ScSnO (P4/nmm)

This crystal was modelled from GdSnO (P4/nmm; itself a constructed crystal) by replacing Gd by Sc.

PBEsol: plane-wave DFT, gave the structure
MACE-MPA-0: machine-learned potential, relaxed for itself
r2SCAN: meta-GGA DFT, relaxed for itself

Computing times, on virtual CPUs of a shared AMD EPYC server
Method | k-points | One run
PBEsol | 10×10×5 | 23 s on 1 CPU
r2SCAN | 10×10×5 | 14 s on 1 CPU
HSE06 | 8×8×4 | 2.2 min on 2 CPUs
MACE-MPA-0 | n/a | under 1 s on 1 CPU
One run is the wall time to compute the 6-atom cell from scratch, at fixed geometry with those k-points, plus any analysis of its bands, orbitals and charges, which differs between methods.

The density of states is a broadened average over interpolated bands, and can be 20% or more from the value at the Fermi level itself.

Formation energy (eV/atom): PBEsol gives −2.145, MACE-MPA-0 gives −2.139, r2SCAN gives −2.215
Volume per atom (Å³): PBEsol gives 17.08, MACE-MPA-0 gives 18.30, r2SCAN gives 17.52
Bulk modulus (GPa): MACE-MPA-0 gives 59
Density of states at E_F (states/eV per atom): PBEsol gives 0.26, r2SCAN gives 0.22

It has no band gap in PBEsol, and the states at the Fermi level are mainly Sn p and Sc d. It has none in HSE06 either.

At 0 K, MACE-MPA-0 finds a vibration that is very soft or unstable.

The crystal is tetragonal (P4/nmm). Its primitive cell in POSCAR format:
ScSnO
1.0
3.745 0 0
0 3.745 0
0 0 7.3071
O Sn Sc
2 2 2
Direct
0 0 0
0.5 0.5 0
0.5 0 0.5948
0 0.5 0.4052
0.5 0 0.1277
0 0.5 0.8723